Relaxed crystal structures

KMo2ReTe3 (P21/m), relaxed in r2SCAN+rVV10:
{"group": "P2_1/m", "cell": {"a": 9.591, "b": 4.51, "c": 9.693, "beta": 119.87}, "sites": [["K", "2e", 0.3345, 0.25, 0.6648], ["Re", "2e", 0.0304, 0.25, 0.1721], ["Mo", "2e", 0.1399, 0.25, 0.9685], ["Mo", "2e", 0.8298, 0.25, 0.86], ["Te", "2e", 0.3645, 0.25, 0.3039], ["Te", "2e", 0.9378, 0.25, 0.6327], ["Te", "2e", 0.7, 0.25, 0.0691]]}

KMo2TcTe3 (P21/m), relaxed in r2SCAN+rVV10:
{"group": "P2_1/m", "cell": {"a": 9.555, "b": 4.526, "c": 9.695, "beta": 120.04}, "sites": [["K", "2e", 0.3327, 0.25, 0.6646], ["Tc", "2e", 0.0318, 0.25, 0.1759], ["Mo", "2e", 0.1381, 0.25, 0.9674], ["Mo", "2e", 0.8308, 0.25, 0.8603], ["Te", "2e", 0.363, 0.25, 0.3008], ["Te", "2e", 0.9362, 0.25, 0.6325], ["Te", "2e", 0.7028, 0.25, 0.0688]]}

KMo2TcTe3 (Pm), relaxed in r2SCAN+rVV10:
{"group": "Pm", "cell": {"a": 9.582, "b": 4.546, "c": 9.611, "beta": 119.73}, "sites": [["K", "1a", 0.3333, 0, 0.6667], ["K", "1b", 0.665, 0.5, 0.335], ["Tc", "1a", 0.0339, 0, 0.1735], ["Mo", "1a", 0.1398, 0, 0.9679], ["Mo", "1a", 0.8299, 0, 0.8582], ["Mo", "1b", 0.9692, 0.5, 0.8269], ["Mo", "1b", 0.8631, 0.5, 0.0302], ["Tc", "1b", 0.1753, 0.5, 0.1412], ["Te", "1a", 0.3612, 0, 0.2993], ["Te", "1a", 0.9368, 0, 0.6293], ["Te", "1a", 0.7069, 0, 0.0708], ["Te", "1b", 0.6312, 0.5, 0.6968], ["Te", "1b", 0.0705, 0.5, 0.3618], ["Te", "1b", 0.3041, 0.5, 0.9385]]}

TlMo2TcTe3 (P21/m), relaxed in r2SCAN+rVV10:
{"group": "P2_1/m", "cell": {"a": 9.482, "b": 4.518, "c": 9.608, "beta": 120.2}, "sites": [["Tl", "2e", 0.3287, 0.25, 0.6633], ["Tc", "2e", 0.0287, 0.25, 0.1768], ["Mo", "2e", 0.141, 0.25, 0.9703], ["Mo", "2e", 0.8317, 0.25, 0.8567], ["Te", "2e", 0.3636, 0.25, 0.3067], ["Te", "2e", 0.94, 0.25, 0.6293], ["Te", "2e", 0.6964, 0.25, 0.0622]]}

KMo3HTe3 (P63/m), relaxed in r2SCAN+rVV10:
{"group": "P6_3/m", "cell": {"a": 9.672, "c": 4.566}, "sites": [["K", "2d", "2/3", "1/3", 0.25], ["Mo", "6h", 0.1798, 0.0337, 0.25], ["Te", "6h", 0.3029, 0.37, 0.25], ["H", "2b", 0, 0, 0]]}
